Relaxed crystal structures

CuC2O4·2H2O (C2/m), relaxed in r2SCAN+rVV10:
{"group": "C2/m", "cell": {"a": 7.219, "b": 7.772, "c": 5.139, "beta": 116.12}, "sites": [["Cu", "2a", 0, 0, 0], ["C", "4h", 0, 0.0989, 0.5], ["O", "8j", 0.0174, 0.1722, 0.2943], ["O", "4i", 0.3428, 0, 0.1307], ["H", "8j", 0.4289, 0.1011, 0.2073]]}

TcO2·2H2O (C2/m), relaxed in r2SCAN+rVV10:
{"group": "C2/m", "cell": {"a": 7.201, "b": 6.635, "c": 2.967, "beta": 102.62}, "sites": [["Tc", "2a", 0, 0, 0], ["O", "4h", 0, 0.2017, 0.5], ["O", "4i", 0.2924, 0, 0.1364], ["H", "8j", 0.3606, 0.1223, 0.2977]]}

TcOCl2·2H2O (C2/m), relaxed in r2SCAN+rVV10:
{"group": "C2/m", "cell": {"a": 8.098, "b": 8.957, "c": 3.672, "beta": 113.16}, "sites": [["Tc", "2a", 0, 0, 0], ["O", "2c", 0, 0, 0.5], ["Cl", "4g", 0, 0.2683, 0], ["O", "4i", 0.2793, 0, 0.2448], ["H", "8j", 0.3357, 0.0882, 0.1831]]}

FeOCl·2H2O (Cmc21), relaxed in r2SCAN+rVV10:
{"group": "Cmc2_1", "cell": {"a": 8.22, "b": 8.609, "c": 5.227}, "sites": [["Fe", "4a", 0, 0.1031, 0], ["O", "4a", 0, 0.0867, 0.3432], ["O", "8b", 0.2465, 0.131, 0.8998], ["H", "8b", 0.1797, 0.4579, 0.4144], ["H", "8b", 0.1925, 0.2782, 0.4548], ["Cl", "4a", 0, 0.3677, 0.8808]]}

FeOCl·2H2O (C2/c), relaxed in r2SCAN+rVV10:
{"group": "C2/c", "cell": {"a": 7.453, "b": 9.959, "c": 6.117, "beta": 96.76}, "sites": [["Fe", "4e", 0, 0.09, 0.25], ["O", "4a", 0, 0, 0], ["Cl", "4e", 0, 0.3286, 0.25], ["O", "8f", 0.2891, 0.1056, 0.2726], ["H", "8f", 0.3541, 0.1443, 0.4051], ["H", "8f", 0.333, 0.0135, 0.2703]]}

Mo(OH)3 (P-6), relaxed in r2SCAN+rVV10:
{"group": "P-6", "cell": {"a": 5.508, "c": 5.47}, "sites": [["Mo", "2g", 0, 0, 0.237], ["O", "3j", 0.3476, 0.1574, 0], ["H", "3j", 0.4792, 0.3615, 0], ["O", "3k", 0.6713, 0.8466, 0.5], ["H", "3k", 0.5373, 0.6448, 0.5]]}

FeOCl·4H2O (P4/m), relaxed in r2SCAN+rVV10:
{"group": "P4/m", "cell": {"a": 6.401, "c": 3.723}, "sites": [["Fe", "1a", 0, 0, 0], ["O", "1b", 0, 0, 0.5], ["Cl", "1d", 0.5, 0.5, 0.5], ["O", "4j", 0.2984, 0.1459, 0], ["H", "8l", 0.3352, 0.2321, 0.2046]]}

FeOCl·H2O (P21), relaxed in r2SCAN+rVV10:
{"group": "P2_1", "cell": {"a": 5.793, "b": 5.955, "c": 4.886, "beta": 107.74}, "sites": [["Fe", "2a", 0.9479, 0, 0.1619], ["O", "2a", 0.9812, 0.2845, 0.0581], ["Cl", "2a", 0.5919, 0.9493, 0.2383], ["O", "2a", 0.1735, 0.9859, 0.557], ["H", "2a", 0.2913, 1.1059, 0.6315], ["H", "2a", 0.1258, -0.0838, 0.7187]]}

FeOCl·H2O (Aem2), relaxed in r2SCAN+rVV10:
{"group": "Aem2", "cell": {"a": 7.6, "b": 6.072, "c": 7.664}, "sites": [["Fe", "4c", 0.1163, 0.25, 0], ["O", "4a", 0, 0, 0.0025], ["O", "4c", 0.2409, 0.25, 0.7698], ["H", "8d", 0.3031, 0.1185, 0.731], ["Cl", "4c", 0.3373, 0.25, 0.2016]]}
